Relaxed point defects in CdZnS2 (P-4m2)

Each is one defect in a periodic cell, named by the atoms that it adds and removes. Nearby atoms may have rearranged, and its site needn't be the most stable one. Unless it was free, the lattice is the bulk crystal's, which may come from another functional.

One S vacancy (Cd12S23Zn12, charge +2), relaxed in r2SCAN:
47
Lattice="-3.9553 -7.9107 -5.705 3.9553 -7.9107 5.705 -7.9107 3.9553 5.705" pbc="T T T"
Zn -6.467 -5.94 -2.526
S -2.054 -11.868 -1.632
S -5.929 -7.917 -1.58
S -1.968 -7.919 -1.557
S -5.924 -3.96 -1.579
S -1.962 -3.945 -1.554
Cd -3.96 -7.868 0.017
Cd -3.952 -3.988 0.018
Cd 0.021 -7.929 0.074
Cd -7.89 -3.966 0.055
Cd 0.03 -3.938 0.073
S -3.978 -9.872 1.55
S -0.033 -9.981 1.597
S -7.888 -5.95 1.59
S -3.932 -5.927 1.591
S -0.009 -5.933 1.589
S -7.815 -1.954 1.558
S -3.943 -1.995 1.571
S 0.001 -1.885 1.591
Zn -5.94 -9.885 2.815
Zn -2.052 -9.891 2.835
Zn -9.866 -5.915 2.807
Zn -5.891 -5.917 2.841
Zn -2.005 -1.989 2.84
Zn -1.974 -5.936 2.873
Zn -5.862 -1.978 2.886
Zn -9.341 -1.976 3.213
S -5.85 -11.863 4.097
S -5.872 -7.924 4.107
S -1.978 -7.934 4.103
S 1.905 -7.919 4.073
S -5.96 -3.965 4.14
S -1.983 -3.946 4.112
S -5.938 0.014 4.148
Cd -7.922 -7.508 5.355
Cd -0.032 -7.969 5.694
Cd -3.919 -7.868 5.704
Cd -3.955 -3.953 5.676
Cd -0.038 -3.913 5.697
Cd -3.966 -0.032 5.732
S -0.066 -5.944 7.214
S -3.974 -5.916 7.278
S -3.948 -2.002 7.286
Zn -5.937 -5.961 8.503
Zn -2.009 -5.959 8.528
Zn -5.92 -1.981 8.51
Cd -3.959 -4.36 11.051

One S vacancy (Cd12S23Zn12, charge -2), relaxed in r2SCAN:
47
Lattice="-3.9553 -7.9107 -5.705 3.9553 -7.9107 5.705 -7.9107 3.9553 5.705" pbc="T T T"
Zn -2.034 -9.861 -2.883
Zn -5.158 -5.907 -2.633
Zn -2.731 -5.923 -2.61
S -1.98 -11.856 -1.664
S -5.946 -7.934 -1.548
S -1.954 -7.948 -1.535
S -5.968 -3.908 -1.518
S -1.953 -3.905 -1.541
Cd -3.952 -7.975 0.01
Cd -7.986 -3.871 0.016
Cd -3.955 -3.882 0.008
Cd 0.013 -3.803 0.024
Cd -0.047 -15.218 0.066
Cd -0.031 -12.498 0.079
S 0.029 -10.152 1.458
S -7.936 -5.915 1.549
S -3.959 -5.93 1.546
S -0.009 -5.932 1.476
S -0.02 -1.72 1.477
S -3.928 -9.941 1.582
S -8.093 -1.956 1.647
S -4.013 -1.936 1.609
Zn -1.895 -9.931 2.818
Zn -5.955 -5.958 2.838
Zn 1.941 -5.954 2.828
Zn -1.962 -5.938 2.807
Zn -6.072 -1.961 2.818
Zn -1.96 -1.934 2.81
Zn -5.908 -9.914 2.877
S -5.973 -11.906 4.106
S 1.962 -7.95 4.052
S -5.95 -7.91 4.112
S -1.949 -7.925 4.084
S -5.932 -3.962 4.106
S -1.932 -3.944 4.081
S -5.947 0.021 4.115
Cd -3.962 -7.987 5.683
Cd 0.043 -7.859 5.702
Cd -7.891 -4.099 5.727
Cd -3.923 -3.959 5.663
Cd 0.064 -4.037 5.699
Cd -3.977 -0.001 5.698
S -3.897 -5.951 7.227
S 0.192 -5.946 7.328
S -3.946 -1.994 7.266
Zn -5.927 -5.964 8.495
Zn -1.852 -5.922 8.488

One S vacancy (Cd12S23Zn12, charge -1, atomic moments summing to 0.5 μB), relaxed in r2SCAN:
47
Lattice="-3.9553 -7.9107 -5.705 3.9553 -7.9107 5.705 -7.9107 3.9553 5.705" pbc="T T T"
Zn -5.784 -5.888 -3.137
S -5.911 -7.834 -1.683
S -1.95 -11.856 -1.57
S -5.941 -3.986 -1.643
S -1.972 -3.954 -1.556
S -1.967 -7.918 -1.549
Cd -7.938 -3.999 -0.092
Cd -7.85 -7.916 -0.041
Cd -4.018 -7.902 -0.013
Cd -4.023 -3.991 -0.012
Cd 0.032 -8.05 0.064
Cd 0.035 -3.827 0.055
Cd -0.082 -15.249 0.235
Cd -0.14 -12.51 0.324
S -0.012 -10.119 1.51
S 0.002 -5.937 1.516
S -7.81 -1.987 1.525
S -3.936 -1.977 1.536
S 0.024 -1.763 1.513
S -4.002 -9.888 1.564
S -7.909 -5.931 1.555
S -3.99 -5.946 1.595
Zn -1.983 -9.917 2.798
Zn 1.94 -9.875 2.818
Zn -9.886 -5.954 2.822
Zn -1.968 -5.931 2.81
Zn -1.939 -1.93 2.806
Zn -5.954 -9.893 2.917
Zn -5.977 -5.997 2.905
Zn 1.965 -5.929 2.874
Zn -5.86 -1.972 2.862
Zn -9.389 -1.98 3.152
S -2.005 -7.928 4.068
S 1.988 -7.926 4.126
S -5.937 -3.966 4.129
S -1.985 -3.926 4.066
S -5.93 0.015 4.132
S -6.039 -11.879 4.17
S -6.082 -7.935 4.218
Cd -4.018 -7.891 5.632
Cd -0.021 -7.893 5.653
Cd -0.006 -3.95 5.661
Cd -3.935 -3.939 5.698
S -0.057 -5.925 7.242
S -3.988 -5.944 7.253
S -3.957 -1.97 7.277
Zn -2.012 -5.9 8.556

One Cd vacancy (Cd11S24Zn12, charge -1, atomic moments summing to 0.7 μB), relaxed in r2SCAN:
47
Lattice="-3.9553 -7.9107 -5.705 3.9553 -7.9107 5.705 -7.9107 3.9553 5.705" pbc="T T T"
Zn -2.019 -9.873 -2.858
Zn -5.897 -5.946 -2.875
Zn -2.039 -5.926 -2.877
S -1.958 -11.88 -1.593
S -5.951 -7.917 -1.558
S -5.978 -3.97 -1.559
S -1.994 -3.938 -1.585
S -1.965 -7.896 -1.547
Cd -3.924 -11.887 0.004
Cd -3.962 -7.917 0.003
Cd 0.009 -7.909 0.022
Cd -8.074 -3.955 -0.05
Cd -3.975 -3.938 0
Cd -0.016 -3.803 0.01
S 0.007 -9.943 1.549
S -0.012 -13.996 1.566
S -3.955 -9.899 1.587
S -7.928 -5.914 1.578
S -3.954 -5.931 1.584
S 0.016 -5.88 1.558
S -7.928 -1.991 1.572
S -3.959 -1.966 1.589
S 0.008 -1.844 1.573
Zn -1.958 -5.938 2.846
Zn -5.954 -1.961 2.848
Zn -1.93 -1.97 2.829
Zn -5.952 -9.969 2.879
Zn -1.961 -9.909 2.851
Zn 1.975 -9.806 2.878
Zn 1.993 -6 2.875
Zn -5.954 -5.945 2.852
S -5.927 -7.93 4.117
S -1.917 -7.921 4.128
S -5.935 -3.956 4.122
S -1.963 -3.956 4.128
S -5.96 0.024 4.118
S -6.102 -11.875 4.158
S 2.147 -7.903 4.163
Cd -7.894 -8.065 5.726
Cd -3.932 -7.931 5.684
Cd 0.163 -7.921 5.662
Cd -3.953 -3.959 5.704
Cd -3.99 0.021 5.7
S -3.965 -5.953 7.253
S 0.004 -5.955 7.283
S -3.954 -1.965 7.255
Zn -1.99 -5.86 8.569

One interstitial S atom (Cd12S25Zn12, charge -2), loosely relaxed in r2SCAN:
49
Lattice="-3.9553 -7.9107 -5.705 3.9553 -7.9107 5.705 -7.9107 3.9553 5.705" pbc="T T T"
Zn -6.387 -5.986 -2.642
S -1.926 -11.9 -1.595
S -1.957 -7.865 -1.627
S -1.994 -3.994 -1.639
S -6.109 -3.903 -1.496
S -6.021 -8.013 -1.438
Cd -4.011 -3.934 -0.111
Cd -3.861 -11.953 0.036
Cd -3.927 -7.907 -0.038
Cd 0.027 -15.644 0.085
Cd -8.068 -3.713 0.089
Cd -7.908 -7.877 0.22
S -3.967 -9.915 1.523
S -0.038 -9.927 1.516
S 0.004 -5.963 1.531
S -3.869 -5.885 1.48
S -7.904 -5.781 1.56
S -3.706 -2.027 1.563
S 0.101 -1.966 1.554
S -0.617 -13.851 1.837
S -7.33 -1.935 1.856
Zn -5.867 -5.806 2.723
Zn -9.84 -1.963 2.669
Zn -2.007 -9.93 2.81
Zn 1.918 -9.911 2.813
Zn -1.951 -5.969 2.835
Zn -5.942 -9.925 2.901
Zn 1.956 -5.984 2.851
Zn -9.827 -5.932 2.868
Zn -1.81 -1.997 2.883
Zn -5.494 -1.987 3.055
S -5.933 -7.755 3.843
S -6.017 -12.06 3.929
S -1.998 -7.954 4.09
S 1.986 -7.952 4.121
S -1.887 -4.004 4.14
S -5.764 -4.005 4.22
S -5.834 0.005 4.276
Cd -7.863 -3.985 5.623
Cd -7.844 -8.084 5.745
Cd -4.03 -8.138 5.672
Cd -0.008 -7.991 5.67
Cd -7.935 0.002 5.665
Cd -3.811 -4.056 5.785
S -5.97 -9.842 6.105
S -4.087 -6.095 7.202
S -0.231 -6.047 7.239
S -3.974 -2.052 7.307
Zn -2.172 -6.102 8.5

One interstitial S atom (Cd12S25Zn12, charge -1, atomic moments summing to 0.7 μB), relaxed in r2SCAN:
49
Lattice="-3.9553 -7.9107 -5.705 3.9553 -7.9107 5.705 -7.9107 3.9553 5.705" pbc="T T T"
Zn -6.272 -5.944 -2.691
S -1.926 -11.818 -1.734
S -5.896 -7.932 -1.518
S -1.874 -7.9 -1.544
S -1.938 -3.96 -1.526
S -6.023 -3.948 -1.501
Cd -0.038 -15.768 -0.018
Cd -3.744 -12.031 0.035
Cd -3.872 -7.928 0.01
Cd -3.978 -3.955 -0.023
Cd -8.1 -3.791 0.037
Cd -7.856 -7.877 0.09
Cd 0.013 -3.938 0.085
S -1.316 -13.772 1.013
S -3.929 -9.962 1.515
S -0.049 -9.973 1.548
S -3.856 -5.922 1.544
S -7.843 -5.833 1.54
S 0.021 -5.97 1.572
S -3.726 -1.994 1.576
S 0.082 -1.901 1.568
S -7.423 -1.972 1.699
Zn 1.902 -9.955 2.811
Zn -5.914 -9.944 2.797
Zn -2.005 -9.932 2.847
Zn -9.804 -5.874 2.8
Zn -5.845 -5.885 2.774
Zn -1.927 -5.979 2.887
Zn -1.824 -2.007 2.904
Zn -9.438 -1.954 2.988
Zn -5.559 -1.995 2.984
S -5.871 -7.879 3.933
S -5.995 -11.954 4.009
S 1.946 -7.985 4.021
S -1.977 -7.966 4.135
S -5.796 -4.003 4.179
S -1.839 -4 4.163
S -5.892 -0.037 4.253
Cd -7.827 -7.918 5.602
Cd -4.033 -8.083 5.686
Cd 0.051 -7.905 5.698
Cd -3.805 -4.051 5.736
Cd -7.804 -4.008 5.729
S -6.418 -9.879 6.657
S -4.088 -6.061 7.225
S -3.935 -2.026 7.243
S -0.338 -6.028 7.334
Zn -5.902 -2.005 8.538
Zn -2.226 -6.056 8.593

S in place of one Cd atom (Cd11S25Zn12, charge +4), loosely relaxed in r2SCAN:
48
Lattice="-3.9553 -7.9107 -5.705 3.9553 -7.9107 5.705 -7.9107 3.9553 5.705" pbc="T T T"
Zn -6.317 -5.985 -2.658
S -5.902 -7.929 -1.57
S -2.082 -4.081 -1.604
S -6.027 -3.983 -1.594
S -2.006 -11.784 -1.548
S -1.968 -7.917 -1.508
Cd -4.018 -11.769 0.004
Cd -4.062 -4.041 0.001
Cd -3.95 -7.928 0.074
Cd 0.057 -7.911 0.082
Cd -7.928 -3.946 0.072
S -0.033 -14.215 1.233
S -0.038 -1.617 1.184
S -7.815 -5.956 1.546
S -4.032 -2.002 1.503
S -7.875 -1.924 1.514
S 0.007 -9.948 1.611
S -3.907 -5.949 1.603
S 0.067 -5.876 1.605
S -3.973 -9.902 1.664
Zn -5.961 -9.567 2.729
Zn -1.936 -5.908 2.832
Zn -5.952 -2.027 2.843
Zn -1.971 -9.888 2.881
Zn -5.857 -5.889 2.867
Zn -9.621 -2.084 2.945
Zn -2.299 -1.931 2.951
Zn -9.481 -5.869 3.058
S -1.928 -3.896 4.048
S -1.818 -7.892 4.086
S -5.955 -3.95 4.134
S -5.931 -0.064 4.15
S -5.888 -7.835 4.179
S -6.3 -11.868 4.423
S 2.281 -7.894 4.379
Cd -3.818 -7.877 5.609
Cd -3.925 -3.944 5.61
Cd -7.964 -0.066 5.596
Cd -7.886 -7.897 5.653
Cd -3.953 -0.029 5.708
Cd 0.025 -7.882 5.778
S -3.986 -5.907 7.226
S -0.133 -5.861 7.282
S -3.925 -2.016 7.276
Zn -5.897 -6.226 8.413
Zn -2.096 -6.227 8.422
Zn -5.853 -1.727 8.459
S -3.961 -3.964 11.372

S in place of one Cd atom (Cd11S25Zn12, charge +2), loosely relaxed in r2SCAN:
48
Lattice="-3.9553 -7.9107 -5.705 3.9553 -7.9107 5.705 -7.9107 3.9553 5.705" pbc="T T T"
Zn -2.004 -5.964 -2.852
Zn -1.999 -9.859 -2.847
Zn -5.938 -5.95 -2.815
S -5.913 -7.925 -1.571
S -1.976 -7.911 -1.56
S -6.029 -3.959 -1.55
S -1.972 -11.816 -1.523
S -2.004 -3.998 -1.543
Cd -3.982 -11.849 0.019
Cd 0.014 -11.821 0.044
Cd -3.943 -7.921 0.017
Cd -4.017 -3.982 0.003
Cd -0.025 -4.016 0.024
Cd -7.945 -3.972 0.083
S -0.032 -13.795 1.602
S -3.96 -9.9 1.641
S -7.942 -5.967 1.583
S 0.062 -5.98 1.635
S -3.932 -5.948 1.591
S -7.943 -1.958 1.564
S -3.957 -1.999 1.577
S -0.013 -2.007 1.558
S 0.034 -9.852 1.653
Zn -5.967 -9.61 2.715
Zn -5.927 -5.904 2.825
Zn -5.953 -2.007 2.826
Zn -1.989 -1.959 2.848
Zn -1.959 -9.885 2.904
Zn -1.954 -5.92 2.854
S -1.853 -7.896 4.144
S -5.945 -3.957 4.107
S -1.947 -3.938 4.107
S -5.97 -0.047 4.135
S -6.215 -11.897 4.161
S 2.244 -7.929 4.185
S -5.929 -7.847 4.162
Cd -3.884 -7.951 5.635
Cd -3.949 -3.952 5.634
Cd -3.956 0.025 5.649
Cd -7.897 -3.968 5.702
Cd 0.043 -7.903 5.8
S -3.963 -5.948 7.21
S -3.948 -1.977 7.236
S -0.021 -5.898 7.331
Zn -2.038 -6.147 8.441
Zn -5.871 -6.103 8.499
Zn -5.866 -1.771 8.495
S -3.924 -3.98 11.07

S in place of one Cd atom (Cd11S25Zn12, charge +3, atomic moments summing to 0.7 μB), relaxed in r2SCAN:
48
Lattice="-3.9553 -7.9107 -5.705 3.9553 -7.9107 5.705 -7.9107 3.9553 5.705" pbc="T T T"
S -3.87 -7.887 -5.452
S -3.866 -6.171 -4.177
Zn -6.115 -6.006 -2.773
S -2.018 -11.837 -1.601
S -5.908 -7.933 -1.56
S -6.005 -3.996 -1.623
S -2.041 -3.986 -1.625
S -1.937 -7.912 -1.514
Cd -7.887 -7.923 0.015
Cd -3.929 -7.932 0.037
Cd -4.018 -4.001 -0.03
Cd -7.829 -3.97 0.122
S 0.006 -5.853 1.536
S -3.969 -1.985 1.508
S 0.109 -1.724 1.489
S -0.035 -9.956 1.569
S -4.006 -9.925 1.623
S -7.83 -5.973 1.6
S -3.944 -5.939 1.562
S -7.831 -1.942 1.575
Zn -5.99 -9.522 2.673
Zn -1.971 -5.919 2.794
Zn -2.004 -9.889 2.855
Zn -9.696 -5.877 2.932
Zn -5.862 -5.89 2.882
Zn -9.693 -2.036 2.924
Zn -5.882 -2.03 2.866
Zn -2.114 -1.923 2.86
S 1.822 -7.91 3.945
S -1.931 -3.909 4.02
S -1.955 -7.895 4.063
S -5.917 -7.848 4.188
S -5.908 -3.954 4.156
S -5.907 -0.053 4.161
S -6.283 -11.832 4.692
Cd -7.943 -7.917 5.643
Cd -3.873 -3.944 5.632
Cd -7.953 0.016 5.6
Cd -3.894 -7.905 5.677
Cd -0.022 -7.918 5.673
Cd -0.051 -3.91 5.674
Cd -7.852 -3.956 5.759
S -3.957 -5.905 7.245
S -0.041 -5.914 7.242
S -3.96 -2.01 7.269
Zn -2.016 -6.33 8.312
Zn -5.942 -5.997 8.487
Zn -5.938 -1.909 8.503

S in place of one Cd atom (Cd11S25Zn12, charge +1, atomic moments summing to 0.7 μB), relaxed in r2SCAN:
48
Lattice="-3.9553 -7.9107 -5.705 3.9553 -7.9107 5.705 -7.9107 3.9553 5.705" pbc="T T T"
Zn -2.002 -9.872 -2.801
Zn -5.917 -5.93 -2.79
Zn -2.006 -5.941 -2.795
S -1.938 -11.852 -1.511
S -5.936 -7.917 -1.546
S -1.959 -7.908 -1.519
S -1.993 -3.966 -1.504
S -6.053 -3.943 -1.517
Cd -3.957 -11.857 0.009
Cd -3.953 -7.907 0.018
Cd -4.025 -3.97 0.014
Cd 0.034 -11.932 0.084
Cd -8.012 -3.956 0.076
Cd -0.016 -3.898 0.082
S -3.951 -9.894 1.616
S 0.019 -9.89 1.62
S -7.952 -5.946 1.592
S -3.943 -5.941 1.607
S 0.035 -5.943 1.614
S -7.955 -1.954 1.579
S -3.955 -1.986 1.589
S -0.013 -13.836 1.689
S -0.001 -1.97 1.665
Zn -5.961 -9.715 2.753
Zn -5.941 -5.912 2.841
Zn -5.959 -1.985 2.836
Zn -1.962 -9.902 2.887
Zn -1.956 -5.918 2.865
Zn -1.972 -1.972 2.875
S -6.133 -11.88 3.979
S 2.209 -7.924 4.021
S -5.937 -7.879 4.147
S -1.84 -7.913 4.137
S -1.966 -3.954 4.144
S -5.948 -3.949 4.111
S -5.991 -0.019 4.136
Cd -3.888 -7.965 5.619
Cd -7.886 -3.96 5.728
Cd -3.968 -3.951 5.664
Cd -3.982 0.047 5.655
Cd 0.097 -7.919 5.767
S -3.965 -5.976 7.195
S -3.957 -1.948 7.222
S 0.019 -5.923 7.306
Zn -2.012 -6.11 8.429
Zn -5.895 -6.112 8.48
Zn -5.892 -1.808 8.494
S -3.923 -3.964 10.84

S in place of one Zn atom (Cd12S25Zn11, charge +4), loosely relaxed in r2SCAN:
48
Lattice="-3.9553 -7.9107 -5.705 3.9553 -7.9107 5.705 -7.9107 3.9553 5.705" pbc="T T T"
S -3.697 -5.902 -4
S -1.982 -5.907 -2.859
Zn -6.209 -5.901 -2.611
S -1.992 -7.546 -1.71
S -2.006 -4.171 -1.725
S -5.913 -7.939 -1.626
S -1.962 -11.946 -1.512
S -5.962 -3.89 -1.535
Cd -8.001 -4.028 -0.034
Cd -4.128 -7.857 0.094
Cd -4.09 -4.014 0.089
S -3.929 -9.869 1.533
S -3.938 -1.985 1.539
S -0.012 -2.02 1.548
S -0.05 -9.863 1.569
S -7.895 -5.927 1.573
S -3.924 -5.93 1.632
S -0.001 -5.929 1.663
S -8.174 -1.923 1.716
Zn -9.879 -6.384 2.581
Zn -5.927 -9.88 2.765
Zn -1.99 -2.042 2.844
Zn -2.031 -9.833 2.86
Zn -5.916 -5.954 2.856
Zn -1.972 -5.945 2.929
Zn -5.658 -1.984 3.069
S -5.916 -11.839 4.054
S -5.932 -7.934 4.075
S -5.957 -3.984 4.123
S -1.988 -3.956 4.134
S -5.936 0.029 4.115
S -1.978 -7.93 4.174
S 1.998 -7.935 4.196
Cd -7.835 -7.771 5.632
Cd -3.999 -7.752 5.606
Cd -7.817 3.823 5.628
Cd -0.01 -7.891 5.72
Cd -3.935 -3.942 5.703
Cd -0.04 -3.932 5.698
Cd -7.82 -0.103 5.738
Cd -3.929 -0.026 5.69
Cd -7.782 -3.871 5.793
S -3.95 -5.933 7.288
S 0.02 -5.913 7.264
S -3.967 -1.977 7.267
Zn -5.946 -5.694 8.359
Zn -1.953 -5.915 8.517
Zn -5.884 -2.031 8.588

S in place of one Zn atom (Cd12S25Zn11, charge +2), loosely relaxed in r2SCAN:
48
Lattice="-3.9553 -7.9107 -5.705 3.9553 -7.9107 5.705 -7.9107 3.9553 5.705" pbc="T T T"
S -3.77 -6.029 -4.079
S -1.983 -6.125 -2.825
Zn -5.988 -5.923 -2.727
S -1.97 -8.027 -1.718
S -5.905 -7.934 -1.602
S -5.91 -3.926 -1.557
S -1.939 -11.881 -1.53
S -2.012 -3.596 -1.489
Cd -7.953 -4.103 -0.116
Cd -3.996 -7.892 0.016
Cd -3.935 -3.908 0.035
Cd -0.073 -3.927 0.01
S -3.923 -9.874 1.545
S -7.869 -5.968 1.533
S -0.013 -9.85 1.579
S -3.919 -5.924 1.558
S -0.022 -5.903 1.577
S 0 -1.967 1.611
S -4.029 -1.942 1.615
S -8.216 -2.095 1.674
Zn -9.846 -6.135 2.716
Zn -5.916 -9.88 2.783
Zn -5.893 -5.953 2.81
Zn -2.012 -2.016 2.838
Zn -1.986 -9.868 2.86
Zn 1.969 -9.686 2.865
Zn -1.981 -5.962 2.882
Zn -5.794 -1.967 3.087
S -5.938 -11.861 4.05
S -5.935 -7.927 4.088
S -5.966 -3.999 4.129
S -1.99 -3.969 4.119
S -2.006 -7.936 4.182
S 1.966 -7.764 4.165
S -5.983 0.038 4.153
Cd -7.886 3.807 5.608
Cd -0.004 -7.899 5.723
Cd -7.841 -7.826 5.699
Cd -4.019 -7.802 5.678
Cd -3.944 -3.973 5.702
Cd -7.879 -3.909 5.747
Cd -0.023 -3.942 5.683
Cd -3.949 -0.046 5.659
S -3.953 -1.982 7.249
S -3.957 -5.928 7.301
S 0.071 -5.909 7.28
Zn -1.936 -5.941 8.511
Zn -5.921 -1.925 8.52

S in place of one Zn atom (Cd12S25Zn11, charge +3, atomic moments summing to 0.7 μB), loosely relaxed in r2SCAN:
48
Lattice="-3.9553 -7.9107 -5.705 3.9553 -7.9107 5.705 -7.9107 3.9553 5.705" pbc="T T T"
S -3.773 -6.013 -4.069
Zn -6.047 -5.922 -2.702
S -1.985 -7.847 -1.747
S -5.915 -7.93 -1.592
S -5.92 -3.921 -1.559
S -1.954 -11.857 -1.542
S -2.005 -3.613 -1.398
Cd -7.97 -4.121 -0.128
Cd -4.053 -7.872 0.061
Cd 0.035 -3.963 0.058
Cd -4.025 -3.941 0.089
S -3.925 -9.874 1.537
S -7.873 -5.959 1.543
S -0.032 -9.868 1.571
S -3.925 -5.923 1.594
S -0.017 -5.911 1.621
S -8.221 -2.083 1.636
S -0.004 -1.959 1.596
S -3.974 -1.938 1.594
Zn -9.854 -6.11 2.698
Zn -5.923 -9.893 2.768
Zn -5.906 -5.97 2.821
S -9.9 -2.147 2.794
Zn -2.004 -9.863 2.853
Zn -1.981 -5.952 2.905
Zn -1.992 -2.011 2.862
Zn -5.71 -1.996 3.089
S -5.938 -11.876 4.029
S -5.94 -7.946 4.079
S -5.959 -4.009 4.124
S -1.989 -3.96 4.131
S -5.961 0.016 4.128
S -1.987 -7.939 4.168
S 1.97 -7.831 4.155
Cd -4.007 -7.784 5.621
Cd -7.867 3.831 5.597
Cd -0.009 -7.879 5.713
Cd -7.847 -7.806 5.662
Cd -3.943 -3.984 5.711
Cd -0.022 -3.94 5.687
Cd -3.951 -0.051 5.683
Cd -7.816 -3.894 5.783
S -3.966 -5.964 7.296
S 0.057 -5.91 7.272
S -3.96 -1.997 7.258
Zn -1.949 -5.955 8.495
Zn -5.954 -5.778 8.515
Zn -5.907 -1.934 8.543

S in place of one Zn atom (Cd12S25Zn11, charge +1, atomic moments summing to 0.7 μB), relaxed in r2SCAN:
48
Lattice="-3.9553 -7.9107 -5.705 3.9553 -7.9107 5.705 -7.9107 3.9553 5.705" pbc="T T T"
Zn -6.025 -5.89 -2.879
S -1.784 -7.989 -1.675
S -1.993 -11.838 -1.591
S -5.907 -7.892 -1.618
S -5.959 -3.921 -1.58
S -2.042 -3.725 -1.498
Cd -7.963 -4.127 -0.126
Cd -0.02 -11.828 -0.008
Cd -3.998 -7.844 -0.017
Cd -3.998 -3.904 0.019
Cd -0.078 -3.888 -0.002
S -0.208 -13.802 1.494
S -3.946 -9.842 1.523
S -7.855 -5.987 1.544
S -0.045 -9.855 1.572
S -3.928 -5.91 1.566
S -0.034 -5.866 1.582
S -3.946 -1.936 1.607
S 0.017 -1.908 1.566
S -7.807 -2.183 1.668
Zn -9.861 -6.075 2.693
Zn -5.92 -9.889 2.816
Zn 1.963 -5.881 2.832
Zn -1.941 -1.984 2.848
Zn -2.008 -9.86 2.851
Zn 1.906 -9.781 2.877
Zn -5.89 -5.969 2.85
Zn -1.985 -5.951 2.887
S -9.526 -2.294 2.869
Zn -5.759 -1.987 3.026
S -5.998 -11.86 4.104
S -5.948 -7.936 4.132
S 1.911 -7.818 4.11
S -1.977 -3.951 4.121
S -2.027 -7.927 4.179
S -5.878 -4.009 4.157
S -5.957 0.003 4.18
Cd -4.019 -7.896 5.723
Cd -0.017 -7.874 5.723
Cd 3.88 -7.85 5.675
Cd -0.01 -3.948 5.698
Cd -3.917 -0.068 5.67
Cd -3.894 -4.008 5.751
Cd -7.757 -3.901 5.811
S -4.014 -5.982 7.32
S -0.091 -5.903 7.293
S -3.955 -1.999 7.279
Zn -2.036 -5.955 8.57

Cd in place of one S atom (Cd13S23Zn12, charge +2), relaxed in r2SCAN:
48
Lattice="-3.9553 -7.9107 -5.705 3.9553 -7.9107 5.705 -7.9107 3.9553 5.705" pbc="T T T"
Cd -3.942 -5.909 -3.852
Zn -6.5 -5.943 -2.57
S -2.03 -11.872 -1.634
S -5.933 -7.909 -1.588
S -1.967 -7.912 -1.568
S -5.915 -3.968 -1.602
S -1.962 -3.957 -1.572
Cd -3.959 -7.869 0.021
Cd -7.902 -3.975 0.029
Cd -3.952 -3.99 0.026
Cd 0.037 -7.945 0.06
Cd 0.041 -3.918 0.059
S -3.965 -9.882 1.532
S -7.773 -1.956 1.527
S -0.017 -9.984 1.58
S -7.894 -5.944 1.578
S -3.951 -5.931 1.595
S -0.01 -5.931 1.56
S -3.934 -1.986 1.557
S 0.005 -1.879 1.578
Zn -5.921 -9.886 2.809
Zn -2.032 -9.881 2.812
Zn -9.864 -5.927 2.81
Zn -1.97 -5.934 2.848
Zn -1.994 -1.99 2.828
Zn -5.92 -5.921 2.852
Zn -5.845 -1.979 2.885
Zn -9.297 -1.982 3.174
S -5.873 -11.857 4.1
S -5.889 -7.927 4.102
S -1.972 -7.929 4.083
S 1.932 -7.913 4.082
S -5.95 -3.961 4.133
S -1.984 -3.948 4.095
S -5.932 0.015 4.137
Cd -7.919 -7.746 5.48
Cd -0.026 -7.959 5.672
Cd -3.921 -7.864 5.673
Cd -3.947 -3.947 5.673
Cd -0.031 -3.919 5.668
Cd -3.977 -0.034 5.739
S -0.121 -5.939 7.202
S -3.985 -5.921 7.259
S -3.943 -2.002 7.286
Zn -5.928 -5.943 8.509
Zn -2.054 -5.944 8.543
Zn -5.933 -1.985 8.503
Cd -3.958 -4.099 11.198

Cd in place of one S atom (Cd13S23Zn12, charge +4), relaxed in r2SCAN:
48
Lattice="-3.9553 -7.9107 -5.705 3.9553 -7.9107 5.705 -7.9107 3.9553 5.705" pbc="T T T"
Cd -3.979 -7.582 -2.952
Zn -6.63 -5.855 -2.496
S -2.038 -11.864 -1.622
S -1.935 -7.843 -1.556
S -5.903 -3.954 -1.585
S -1.997 -3.904 -1.579
S -5.994 -7.888 -1.541
Cd -3.976 -11.833 -0.013
Cd -3.963 -3.987 0.018
Cd -7.869 -3.914 0.044
Cd -3.966 -7.877 0.243
S -3.968 -1.99 1.545
S -7.764 -1.909 1.52
S 0.002 -1.88 1.548
S -0.068 -9.973 1.584
S -3.982 -9.927 1.581
S -7.843 -5.887 1.592
S -3.928 -5.865 1.637
S -0.013 -5.833 1.61
Zn -5.949 -9.877 2.833
Zn -2.055 -9.884 2.85
Zn -9.772 -6 2.805
Zn -2.12 -2.1 2.844
Zn -5.879 -5.91 2.895
Zn -1.97 -5.926 2.9
Zn -5.856 -1.972 2.881
Zn -9.215 -1.866 3.192
S 1.852 -7.91 4.037
S -5.801 -11.865 4.078
S -5.858 -7.921 4.1
S -1.972 -7.925 4.076
S -1.979 -3.954 4.145
S -5.982 -3.934 4.146
S -5.898 0.046 4.11
Cd -7.894 -7.513 5.359
Cd -7.88 -0.061 5.634
Cd -0.052 -7.979 5.668
Cd -3.898 -7.821 5.674
Cd -3.966 -3.952 5.675
Cd -7.71 -3.923 5.94
Cd -4.143 -0.005 5.879
S -0.089 -5.959 7.173
S -3.993 -5.905 7.275
S -3.945 -2.013 7.295
Zn -5.968 -5.937 8.458
Zn -2.02 -5.925 8.475
Zn -5.91 -1.965 8.518
Cd -3.964 -4.42 10.847
